Relaxed structures from a DFT study of interstitial H near the interface of SiO2 on Si(111)

They can include metastable forms and reference structures, such as a clean host or a free molecule. Learned potentials proposed many of the starting structures, and made any amorphous part.

A periodic cell (H7O85Si182, charge +1), relaxed in HSE06:
274
Lattice="11.5491 0 0 0 13.3358 0 -0.2515 0.7446 30.4363" pbc="T T T"
Si 9.553 3.613 0.561
Si 7.628 0.201 0.662
Si 11.444 0.272 0.712
Si 1.97 3.444 0.732
Si 0.038 6.893 0.74
Si 9.583 10.238 0.686
Si 1.856 10.271 0.736
Si 5.609 10.318 0.708
Si 3.787 0.382 0.786
Si 5.685 3.593 0.828
Si 3.765 6.933 0.754
Si 7.626 6.853 0.863
Si 7.658 2.459 1.406
Si 11.471 2.502 1.439
Si 7.59 9.16 1.38
Si 1.857 12.514 1.447
Si 1.906 5.709 1.483
Si 9.618 5.797 1.486
Si 3.752 9.149 1.542
Si 11.497 9.129 1.498
Si 5.682 12.516 1.499
Si 9.548 12.455 1.484
Si 5.67 5.811 1.587
Si 3.828 2.493 1.751
Si 7.653 2.469 3.793
Si 11.479 2.492 3.818
Si 1.879 5.769 3.848
Si 9.592 5.796 3.842
Si 11.481 9.136 3.847
Si 7.62 9.153 3.774
Si 1.853 12.495 3.819
Si 9.552 12.472 3.838
Si 5.69 5.816 3.917
Si 3.778 9.149 3.882
Si 5.697 12.494 3.856
Si 3.796 2.483 4.042
Si 9.562 1.364 4.611
Si 7.646 4.694 4.603
Si 11.495 4.691 4.649
Si 1.853 8.009 4.617
Si 9.539 8.034 4.601
Si 5.714 8.052 4.641
Si 3.767 11.382 4.638
Si 7.623 11.361 4.61
Si 11.482 11.367 4.614
Si 1.829 1.36 4.661
Si 5.747 1.362 4.672
Si 3.782 4.714 4.727
Si 1.837 1.358 7.017
Si 5.732 1.36 7.016
Si 9.559 1.367 6.972
Si -0.059 4.7 6.997
Si 7.645 4.703 6.963
Si 1.857 8.023 6.97
Si 5.716 8.049 6.995
Si 9.549 8.035 6.972
Si 3.774 11.378 6.997
Si 7.633 11.361 6.97
Si 11.478 11.369 6.971
Si 3.784 4.71 7.053
Si 7.647 0.24 7.771
Si 11.46 0.243 7.787
Si 3.782 0.263 7.787
Si 1.852 3.586 7.79
Si 5.729 3.592 7.766
Si 9.557 3.591 7.753
Si 3.785 6.939 7.779
Si 7.629 6.923 7.774
Si 11.48 6.929 7.762
Si 1.843 10.247 7.752
Si 5.705 10.27 7.774
Si 9.556 10.256 7.766
Si 1.855 3.592 10.135
Si 5.735 3.595 10.11
Si 9.558 3.599 10.102
Si -0.056 6.933 10.12
Si 3.786 6.931 10.124
Si 7.629 6.928 10.139
Si 1.837 10.243 10.106
Si 5.709 10.269 10.129
Si 9.56 10.263 10.131
Si 7.637 13.578 10.12
Si 11.456 13.581 10.144
Si 3.782 0.265 10.152
Si -0.085 2.481 10.888
Si 3.802 2.514 10.89
Si 7.651 2.464 10.884
Si 1.868 5.814 10.914
Si 5.695 5.805 10.914
Si 9.569 5.825 10.886
Si -0.083 9.14 10.943
Si 3.772 9.155 10.879
Si 7.636 9.159 10.914
Si 1.841 12.46 10.884
Si 5.711 12.484 10.928
Si 9.531 12.475 10.957
Si -0.078 2.487 13.23
Si 3.815 2.544 13.237
Si 7.665 2.463 13.229
Si 9.587 5.831 13.232
Si 3.768 9.154 13.217
Si 1.832 12.446 13.229
Si 1.883 5.816 13.274
Si 5.688 5.796 13.274
Si -0.096 9.133 13.319
Si 7.641 9.163 13.274
Si 5.709 12.488 13.292
Si 9.505 12.486 13.328
Si 1.886 1.371 13.849
Si 7.666 4.696 13.928
Si 5.716 1.405 14.009
Si -0.049 4.704 14.023
Si 1.87 8.036 14.046
Si 5.697 8.043 13.954
Si 3.77 11.361 14.016
Si 9.574 1.387 14.107
Si 9.514 8.013 14.125
Si 11.429 11.373 14.062
Si 3.771 4.727 14.191
Si 7.59 11.351 14.173
Si 1.925 1.352 16.135
Si 7.692 4.665 16.24
Si 5.708 1.421 16.348
Si 5.692 8.043 16.274
Si -0.013 4.723 16.371
Si 1.886 8.047 16.397
Si 3.738 11.351 16.359
Si 11.368 11.369 16.419
Si 9.604 1.417 16.498
Si 9.476 7.95 16.518
Si 3.772 4.738 16.642
Si 7.542 11.329 16.59
Si 3.799 13.588 17.026
Si 1.764 10.287 17.078
Si 0.061 13.627 17.066
Si 7.602 13.643 17.129
Si 1.81 3.456 17.167
Si 5.805 3.645 17.156
Si 9.617 3.691 17.222
Si 7.454 6.792 17.156
Si -0.035 6.944 17.162
Si 3.847 7.06 17.315
Si 5.548 10.162 17.271
Si 9.484 10.167 17.3
H 3.759 13.618 18.507
O 0.514 0.465 18.66
O 6.942 6.454 18.72
O 1.649 10.336 18.711
O 7.404 0.51 18.767
O 1.506 2.999 18.751
O 6.165 3.861 18.769
O 9.735 3.934 18.865
O 4.12 7.464 18.924
O 5.232 9.871 18.892
O 9.535 9.955 18.955
Si 0.155 6.875 19.491
Si 1.173 1.636 19.553
Si 6.591 5.158 19.645
H 1.182 5.893 19.907
Si 4.511 8.758 19.851
O 10.229 6.329 20.012
O 0.583 8.336 20.117
Si 1.597 9.612 20.138
O 7.959 11.662 20.101
Si 8.029 13.258 20.1
Si 9.542 4.863 20.183
O 2.525 1.102 20.282
O 9.522 13.793 20.322
Si 8.893 10.368 20.371
O 7.95 4.889 20.488
O 3.12 9.236 20.527
O 5.335 5.351 20.674
O 0.117 1.893 20.756
O 5.498 8.521 21.145
O 7.969 9.239 21.059
O 1.088 10.723 21.193
Si 10.587 0.908 21.436
O 10.028 10.724 21.443
O 7.198 13.806 21.366
O 10.231 4.225 21.489
O 4.744 1.438 21.604
Si 3.121 1.476 21.715
Si 6.689 9.175 22.042
Si -0.148 11.307 22.029
O 11.299 12.926 22.019
O 2.705 2.975 22.151
Si 5.995 0.794 22.311
Si 5.193 5.501 22.268
O 9.866 1.855 22.582
O 1.382 6.843 22.602
O 6.313 10.655 22.604
O 6.627 6.076 22.706
Si 10.441 3.385 22.827
O 3.931 6.382 22.772
O 2.644 13.777 22.865
H 0.669 7.374 22.957
O 5.153 4.061 23.059
O 6.729 2.024 23.294
H 7.705 1.998 23.268
O 0.405 3.28 23.284
O 7.057 8.416 23.447
O 5.626 13.01 23.351
Si 1.97 3.365 23.547
O 0.02 10.819 23.545
Si 2.533 6.337 23.618
Si 6.06 11.552 23.914
Si 6.998 6.912 24.022
O 9.709 4.092 24.065
O 2.375 4.804 24.07
Si 6.01 3.336 24.181
Si 2.283 0.7 24.437
O 8.4 6.354 24.642
O 2.395 2.291 24.674
O 0.766 13.611 24.712
O 7.306 4.008 24.774
O 4.825 11.052 24.801
O 2.307 10.881 24.945
O 7.352 11.753 24.87
H 9.882 13.085 24.874
O 2.391 7.133 25.023
Si 0.73 10.566 24.96
Si 8.694 4.81 25.064
O 5.786 6.617 25.072
O 5.101 2.733 25.336
O 0.607 9.004 25.288
O 3.332 13.237 25.362
Si 3.55 11.649 25.6
Si 11.12 13.047 25.652
O 0.019 11.532 26.04
Si 1.483 7.922 26.106
Si 7.555 11.977 26.471
O 9.145 4.662 26.596
Si 5.72 6.236 26.654
O 7.54 13.55 26.829
Si 5.078 3.183 26.921
O 5.758 4.649 26.941
O 8.954 11.302 26.91
O 0.351 7.122 26.963
O 10.942 13.941 26.967
O 7.055 6.922 27.192
O 2.489 8.571 27.191
O 3.77 11.426 27.183
O 4.368 6.763 27.314
O 6.365 11.274 27.264
O 3.612 3.247 27.542
O 5.906 2.082 27.731
O 8.45 2.454 27.744
O 10.929 3.124 27.796
O 10.634 9.358 27.788
O 1.555 1.74 27.934
Si 9.432 3.711 27.89
Si 7.321 1.349 27.963
Si 3.777 8.073 28.036
O 4.918 9.207 27.979
Si 5.03 10.813 28.008
Si -0.041 1.633 28.063
O 9.482 7.034 28.097
Si 10.917 7.776 28.084
Si 9.306 10.244 28.084
O 8.063 9.205 28.16
Si 7.982 7.6 28.293
Si 2.684 2.603 28.698
O 9.228 4.417 29.329
O 7.37 0.75 29.45
O 11.073 1.068 29.503
O 0.018 7.611 29.54
O 3.403 7.716 29.545
O 9.438 11.044 29.471
O 5.082 11.302 29.528
O 3.518 1.559 29.616
O 2.006 3.801 29.568
O 7.297 7.251 29.69
H 1.625 10.972 29.681
H 5.279 4.354 29.782

A periodic cell (H7O85Si182, charge +1), relaxed in HSE06:
274
Lattice="11.5491 0 0 0 13.3358 0 -0.2515 0.7446 30.4363" pbc="T T T"
Si 9.538 3.623 0.561
Si 7.612 0.221 0.661
Si 11.436 0.28 0.708
Si 0.029 6.911 0.741
Si 1.848 10.283 0.735
Si 5.598 10.326 0.699
Si 9.574 10.253 0.684
Si 3.774 0.402 0.792
Si 1.941 3.467 0.766
Si 5.67 3.609 0.837
Si 3.753 6.946 0.772
Si 7.617 6.869 0.879
Si 7.643 2.474 1.412
Si 7.581 9.177 1.383
Si 1.848 12.526 1.448
Si 11.449 2.507 1.45
Si 1.89 5.73 1.502
Si 9.611 5.808 1.485
Si 11.487 9.145 1.499
Si 3.743 9.165 1.547
Si 5.67 12.527 1.491
Si 9.535 12.47 1.478
Si 5.659 5.825 1.597
Si 3.812 2.51 1.762
Si 7.645 2.479 3.798
Si 11.466 2.497 3.827
Si 9.586 5.804 3.842
Si 11.474 9.146 3.847
Si 7.613 9.164 3.776
Si 1.847 12.503 3.819
Si 9.544 12.482 3.834
Si 1.87 5.781 3.862
Si 5.683 5.825 3.926
Si 3.772 9.159 3.885
Si 5.689 12.502 3.851
Si 3.788 2.493 4.05
Si 9.551 1.37 4.616
Si 7.641 4.703 4.606
Si 1.845 8.021 4.621
Si 9.534 8.042 4.599
Si 5.708 8.062 4.644
Si 3.761 11.391 4.638
Si 7.616 11.371 4.608
Si 11.474 11.377 4.611
Si 1.821 1.368 4.662
Si 5.74 1.368 4.672
Si 3.776 4.724 4.734
Si 11.487 4.698 4.654
Si 1.833 1.362 7.017
Si 5.729 1.363 7.015
Si 9.554 1.37 6.976
Si 7.643 4.709 6.963
Si 11.486 4.704 7
Si 1.854 8.03 6.972
Si 9.546 8.04 6.969
Si 5.714 8.055 6.996
Si 3.772 11.383 6.997
Si 7.63 11.366 6.969
Si 11.474 11.374 6.968
Si 3.782 4.715 7.057
Si 7.643 0.243 7.773
Si 11.457 0.247 7.787
Si 3.779 0.267 7.786
Si 1.849 3.59 7.79
Si 5.728 3.596 7.763
Si 9.554 3.594 7.755
Si 3.782 6.945 7.78
Si 7.628 6.928 7.772
Si 11.476 6.934 7.761
Si 1.839 10.252 7.75
Si 5.703 10.275 7.774
Si 9.554 10.261 7.762
Si 3.783 0.265 10.149
Si 1.857 3.592 10.133
Si 5.739 3.594 10.105
Si 9.558 3.6 10.102
Si -0.056 6.934 10.118
Si 3.787 6.933 10.122
Si 7.631 6.931 10.136
Si 1.836 10.243 10.103
Si 5.71 10.27 10.129
Si 9.561 10.264 10.127
Si 7.637 13.578 10.122
Si 11.457 13.58 10.142
Si -0.083 2.481 10.882
Si 3.806 2.514 10.884
Si 7.653 2.464 10.883
Si 1.868 5.815 10.908
Si 5.698 5.805 10.905
Si 9.57 5.826 10.884
Si -0.082 9.141 10.941
Si 3.772 9.157 10.876
Si 7.639 9.161 10.91
Si 1.844 12.459 10.88
Si 5.711 12.484 10.929
Si 9.533 12.474 10.955
Si -0.072 2.482 13.221
Si 3.826 2.539 13.228
Si 7.672 2.458 13.229
Si 9.591 5.829 13.23
Si 3.77 9.152 13.214
Si 1.838 12.441 13.224
Si 1.885 5.813 13.267
Si 5.695 5.793 13.262
Si -0.091 9.13 13.317
Si 7.648 9.162 13.269
Si 5.711 12.485 13.292
Si 9.511 12.481 13.325
Si 1.895 1.368 13.831
Si 7.669 4.692 13.923
Si 5.703 8.04 13.939
Si 5.724 1.401 14.012
Si -0.046 4.698 14.015
Si 1.874 8.031 14.043
Si 3.774 11.355 14.019
Si 9.584 1.381 14.102
Si 9.519 8.011 14.125
Si -0.112 11.369 14.06
Si 3.777 4.724 14.173
Si 7.595 11.35 14.168
Si 1.944 1.345 16.114
Si 7.697 4.657 16.235
Si 5.702 8.037 16.254
Si 5.726 1.411 16.352
Si -0.008 4.707 16.361
Si 1.891 8.033 16.395
Si 3.743 11.341 16.364
Si 11.382 11.363 16.416
Si 9.622 1.401 16.49
Si 9.484 7.947 16.52
Si 3.782 4.731 16.614
Si 7.55 11.326 16.582
Si 3.811 13.581 17.018
Si 1.829 3.449 17.142
Si 5.808 3.639 17.148
Si 7.459 6.788 17.147
Si 1.77 10.269 17.084
Si 0.088 13.621 17.057
Si 7.623 13.636 17.136
Si 9.62 3.673 17.207
Si -0.031 6.923 17.156
Si 3.862 7.046 17.293
Si 5.562 10.151 17.261
Si 9.491 10.17 17.291
H 3.76 13.618 18.497
O 0.576 13.79 18.639
O 1.555 2.993 18.726
O 6.936 6.461 18.707
O 1.648 10.295 18.718
O 7.448 0.514 18.765
O 6.141 3.876 18.762
O 9.719 3.905 18.849
O 4.153 7.433 18.9
O 5.259 9.844 18.879
O 9.535 9.982 18.944
Si 1.234 1.629 19.534
Si 0.175 6.812 19.482
Si 6.58 5.168 19.637
Si 4.546 8.723 19.833
H 1.208 5.825 19.87
O 10.259 6.269 20.025
O 0.616 8.266 20.108
Si 1.624 9.545 20.133
O 7.97 11.689 20.138
Si 8.045 13.293 20.132
Si 9.53 4.82 20.176
O 2.58 1.106 20.272
O 9.565 13.779 20.318
Si 8.904 10.393 20.367
O 7.941 4.9 20.47
O 3.152 9.18 20.507
O 0.169 1.888 20.721
O 5.335 5.371 20.679
O 7.987 9.25 21.042
O 5.533 8.491 21.13
O 1.13 10.619 21.224
O 7.21 0.546 21.355
Si 10.672 0.864 21.401
O 10.062 10.705 21.427
O 10.172 4.138 21.479
O 4.769 1.473 21.626
Si 3.161 1.481 21.718
O -0.129 12.877 21.923
Si 6.708 9.179 22.022
Si -0.105 11.266 22.007
O 2.649 2.96 22.156
Si 5.185 5.515 22.271
Si 6.067 0.908 22.378
O 10.037 1.746 22.615
O 1.375 6.8 22.613
O 6.308 10.635 22.602
O 6.633 6.054 22.727
Si 10.414 3.311 22.816
O 3.943 6.426 22.779
H 0.673 7.359 22.943
O 2.656 13.777 22.859
O 5.114 4.104 23.088
O 0.356 3.468 23.346
O 5.644 13.014 23.295
O 6.679 2.038 23.381
O 7.105 8.412 23.424
Si 1.936 3.386 23.549
O 0.016 10.819 23.542
Si 2.545 6.331 23.623
Si 6.058 11.582 23.879
O 9.509 3.94 24.004
Si 7.013 6.925 24.007
Si 5.937 3.222 24.119
O 2.442 4.796 24.082
Si 2.255 0.695 24.414
O 8.405 6.323 24.629
O 2.315 2.287 24.671
O 0.74 13.58 24.672
O 4.824 11.085 24.782
O 2.307 10.871 24.945
O 7.344 11.749 24.861
H 9.852 13.072 24.883
O 7.154 4.06 24.988
O 2.389 7.13 25.03
Si 0.729 10.565 24.952
Si 8.708 4.791 25.05
O 5.807 6.677 25.088
O 0.599 9.001 25.283
O 5.004 2.796 25.355
O 3.295 13.249 25.369
Si 3.547 11.662 25.582
Si 11.105 13.031 25.633
H 6.654 4.336 25.891
O 0.013 11.521 26.038
Si 1.47 7.92 26.1
Si 7.537 11.98 26.454
O 9.154 4.663 26.579
Si 5.705 6.315 26.662
O 7.493 13.552 26.837
Si 4.997 3.183 26.93
O 5.794 4.662 26.874
O 8.942 11.321 26.911
O 0.336 7.124 26.962
O 10.961 13.929 26.956
O 7.059 6.919 27.22
O 2.47 8.562 27.197
O 3.768 11.427 27.168
O 6.364 11.256 27.258
O 4.348 6.746 27.351
O 3.579 3.359 27.604
O 5.857 2.105 27.723
O 8.384 2.492 27.703
O 10.9 3.103 27.784
O 10.623 9.366 27.786
O 1.553 1.778 27.93
Si 9.416 3.704 27.887
Si 7.279 1.362 27.951
O 4.903 9.197 27.967
Si 5.022 10.809 27.993
Si -0.041 1.623 28.051
O 9.479 7.04 28.113
Si 10.914 7.788 28.087
Si 3.749 8.081 28.053
Si 9.301 10.263 28.08
O 8.059 9.217 28.164
Si 7.986 7.618 28.318
Si 2.645 2.65 28.731
O 9.212 4.411 29.322
O 7.345 0.794 29.445
O 11.079 1.067 29.496
O 0.02 7.626 29.541
O 9.434 11.056 29.469
O 5.07 11.292 29.517
O 3.499 1.605 29.625
O 1.951 3.833 29.595
O 3.385 7.726 29.56
O 7.286 7.267 29.703
H 1.62 10.983 29.679
H 5.266 4.371 29.789

A periodic cell (H7O85Si182, net moment 1 μB), relaxed in HSE06:
274
Lattice="11.5491 0 0 0 13.3358 0 -0.2515 0.7446 30.4363" pbc="T T T"
Si 9.544 3.621 0.557
Si 7.599 0.208 0.669
Si 11.437 0.284 0.703
Si 0.022 6.9 0.738
Si 3.748 6.932 0.744
Si 1.847 10.28 0.736
Si 5.599 10.335 0.694
Si 9.583 10.259 0.68
Si 3.774 0.394 0.794
Si 1.955 3.454 0.75
Si 5.673 3.601 0.835
Si 7.615 6.855 0.858
Si 7.647 2.468 1.406
Si 11.457 2.508 1.448
Si 7.584 9.17 1.357
Si 1.845 12.523 1.45
Si 1.89 5.72 1.491
Si 9.606 5.802 1.49
Si 11.487 9.137 1.496
Si 3.747 9.154 1.526
Si 5.663 12.523 1.516
Si 9.536 12.474 1.478
Si 5.655 5.82 1.587
Si 3.817 2.503 1.763
Si 7.645 2.475 3.793
Si 11.468 2.496 3.824
Si 9.583 5.802 3.844
Si 11.473 9.143 3.845
Si 7.613 9.161 3.757
Si 1.844 12.501 3.821
Si 9.544 12.482 3.833
Si 1.868 5.777 3.853
Si 5.681 5.824 3.917
Si 3.771 9.154 3.87
Si 5.685 12.499 3.867
Si 3.788 2.49 4.051
Si 9.552 1.37 4.616
Si 7.637 4.7 4.604
Si 1.846 8.017 4.615
Si 9.53 8.042 4.597
Si 5.708 8.061 4.636
Si 3.755 11.384 4.64
Si 7.616 11.365 4.606
Si 11.472 11.374 4.612
Si 1.82 1.366 4.666
Si 5.741 1.369 4.677
Si 3.774 4.723 4.731
Si 11.486 4.696 4.653
Si 1.83 1.362 7.021
Si 5.726 1.364 7.02
Si 9.551 1.371 6.976
Si 7.638 4.709 6.963
Si 11.484 4.704 7
Si 1.852 8.029 6.969
Si 9.542 8.041 6.968
Si 5.711 8.056 6.991
Si 3.766 11.379 6.998
Si 7.628 11.364 6.968
Si 11.47 11.374 6.969
Si 3.778 4.716 7.056
Si 7.641 0.242 7.775
Si 11.453 0.247 7.791
Si 3.777 0.266 7.789
Si 1.846 3.59 7.794
Si 5.723 3.597 7.768
Si 9.55 3.595 7.756
Si 3.78 6.946 7.78
Si 7.623 6.929 7.774
Si 11.473 6.934 7.76
Si 1.834 10.251 7.754
Si 5.7 10.274 7.776
Si 9.55 10.261 7.767
Si 1.852 3.594 10.138
Si 5.732 3.597 10.11
Si 9.553 3.602 10.104
Si -0.061 6.936 10.119
Si 3.782 6.935 10.124
Si 7.625 6.933 10.139
Si 1.83 10.244 10.107
Si 5.705 10.272 10.132
Si 9.556 10.266 10.133
Si 7.633 13.579 10.124
Si 11.451 13.582 10.147
Si 3.778 0.266 10.154
Si -0.09 2.483 10.889
Si 3.801 2.515 10.893
Si 7.647 2.466 10.888
Si 1.863 5.818 10.914
Si 5.692 5.808 10.913
Si 9.564 5.828 10.887
Si -0.088 9.142 10.947
Si 3.767 9.159 10.88
Si 7.633 9.164 10.918
Si 1.838 12.46 10.886
Si 5.707 12.486 10.936
Si 9.527 12.476 10.963
Si -0.082 2.487 13.229
Si 3.819 2.543 13.238
Si 7.663 2.463 13.234
Si 9.584 5.833 13.234
Si 3.763 9.156 13.218
Si 1.83 12.444 13.23
Si 1.879 5.817 13.273
Si 5.688 5.797 13.271
Si -0.099 9.133 13.322
Si 7.64 9.168 13.279
Si 5.707 12.489 13.301
Si 9.503 12.486 13.335
Si 1.886 1.372 13.839
Si 7.663 4.696 13.932
Si 5.695 8.046 13.948
Si 5.717 1.405 14.024
Si -0.053 4.704 14.023
Si 3.767 11.36 14.024
Si 9.572 1.387 14.114
Si 1.867 8.036 14.051
Si 9.511 8.014 14.133
Si 11.429 11.372 14.068
Si 3.768 4.729 14.185
Si 7.589 11.355 14.186
Si 1.93 1.349 16.121
Si 7.691 4.663 16.244
Si 5.692 8.046 16.263
Si 5.716 1.418 16.367
Si -0.017 4.717 16.37
Si 1.881 8.042 16.402
Si 3.736 11.348 16.368
Si 11.37 11.366 16.424
Si 9.604 1.413 16.503
Si 9.476 7.95 16.527
Si 3.771 4.74 16.63
Si 7.545 11.335 16.605
Si 3.798 13.588 17.026
Si 1.763 10.28 17.091
Si 0.067 13.627 17.058
Si 1.815 3.453 17.152
Si 5.8 3.649 17.158
Si 9.615 3.685 17.228
Si 7.448 6.794 17.153
Si -0.038 6.933 17.167
Si 7.609 13.646 17.168
Si 3.852 7.059 17.309
Si 5.553 10.16 17.272
Si 9.485 10.168 17.31
H 3.745 13.621 18.504
O 0.54 0.461 18.637
O 1.528 2.993 18.727
O 6.916 6.471 18.705
O 1.649 10.314 18.722
O 7.431 0.526 18.793
O 6.14 3.886 18.765
O 9.726 3.924 18.864
O 4.136 7.457 18.91
O 5.244 9.859 18.884
O 9.54 9.959 18.956
Si 1.198 1.631 19.543
Si 0.17 6.836 19.498
Si 6.566 5.181 19.65
H 1.207 5.853 19.881
Si 4.538 8.741 19.853
O 10.255 6.289 20.029
O 0.607 8.296 20.107
Si 1.615 9.575 20.147
O 7.98 11.681 20.1
Si 9.527 4.837 20.198
Si 8.028 13.287 20.16
O 2.538 1.088 20.261
O 9.538 13.801 20.35
Si 8.902 10.387 20.378
O 7.936 4.918 20.461
O 3.142 9.208 20.52
O 0.133 1.903 20.719
O 5.319 5.386 20.673
O 5.531 8.51 21.135
O 7.987 9.247 21.056
O 1.113 10.664 21.219
Si 10.636 0.903 21.439
O 10.054 10.722 21.435
O 7.194 13.811 21.402
O 4.758 1.381 21.544
O 10.16 4.171 21.505
Si 3.162 1.456 21.695
Si -0.12 11.296 22.024
O -0.167 12.907 21.955
O 2.712 2.95 22.131
Si 6.713 9.168 22.051
Si 5.188 5.519 22.281
Si 6.026 0.881 22.393
O 10.014 1.803 22.639
O 1.383 6.82 22.602
O 6.319 10.634 22.611
O 6.632 6.101 22.687
O 3.936 6.446 22.759
O 2.641 13.768 22.844
Si 10.436 3.365 22.859
H 0.604 7.225 22.982
O 5.112 4.112 23.07
O 0.424 3.431 23.254
O 5.587 12.985 23.306
O 6.59 2.019 23.371
O 7.101 8.41 23.448
Si 1.988 3.382 23.521
Si 2.551 6.337 23.614
O 0.017 10.835 23.553
Si 6.049 11.572 23.892
Si 7.018 6.901 24.019
Si 5.986 3.284 24.141
O 9.691 4.065 24.093
O 2.452 4.8 24.065
Si 2.269 0.698 24.406
O 8.412 6.341 24.649
O 2.347 2.287 24.652
O 0.755 13.59 24.684
O 7.217 4.073 24.79
O 4.828 11.05 24.802
O 2.311 10.86 24.946
O 7.336 11.759 24.87
H 9.873 13.046 24.893
O 2.372 7.132 25.022
Si 0.731 10.567 24.962
H 8.817 1.695 25.115
Si 8.638 4.771 25.06
O 5.791 6.638 25.065
O 0.586 9.006 25.292
O 3.307 13.237 25.35
O 5.023 2.858 25.363
Si 3.55 11.654 25.581
Si 11.124 13.038 25.646
Si 1.468 7.924 26.099
O 0.034 11.529 26.056
Si 7.535 11.969 26.466
O 9.085 4.631 26.608
Si 5.725 6.273 26.646
Si 5.082 3.255 26.928
O 8.938 11.294 26.911
O 7.504 13.528 26.875
O 5.788 4.71 27.03
O 0.339 7.124 26.966
O 10.972 13.942 26.963
O 7.03 7.026 27.179
O 2.462 8.581 27.196
O 3.764 11.443 27.174
O 4.357 6.798 27.287
O 6.362 11.234 27.264
O 3.63 3.318 27.602
O 5.91 2.129 27.721
O 8.472 2.408 27.842
O 10.924 3.134 27.789
O 10.628 9.367 27.8
O 1.566 1.775 27.933
Si 9.416 3.7 27.892
Si 7.288 1.349 27.979
Si -0.031 1.65 28.048
Si 3.75 8.079 28.035
O 4.876 9.226 28.042
Si 5.013 10.829 28.007
O 9.466 7.046 28.089
Si 10.903 7.781 28.079
Si 9.311 10.266 28.099
Si 7.972 7.624 28.305
O 8.072 9.232 28.261
Si 2.687 2.636 28.708
O 9.238 4.429 29.333
O 7.286 0.74 29.47
O 11.093 1.083 29.497
O -0.002 7.61 29.542
O 3.37 7.684 29.54
O 9.474 11.093 29.472
O 5.071 11.352 29.524
O 3.507 1.579 29.633
O 1.986 3.814 29.594
O 7.292 7.221 29.694
H 1.61 10.987 29.681
H 5.262 4.362 29.792
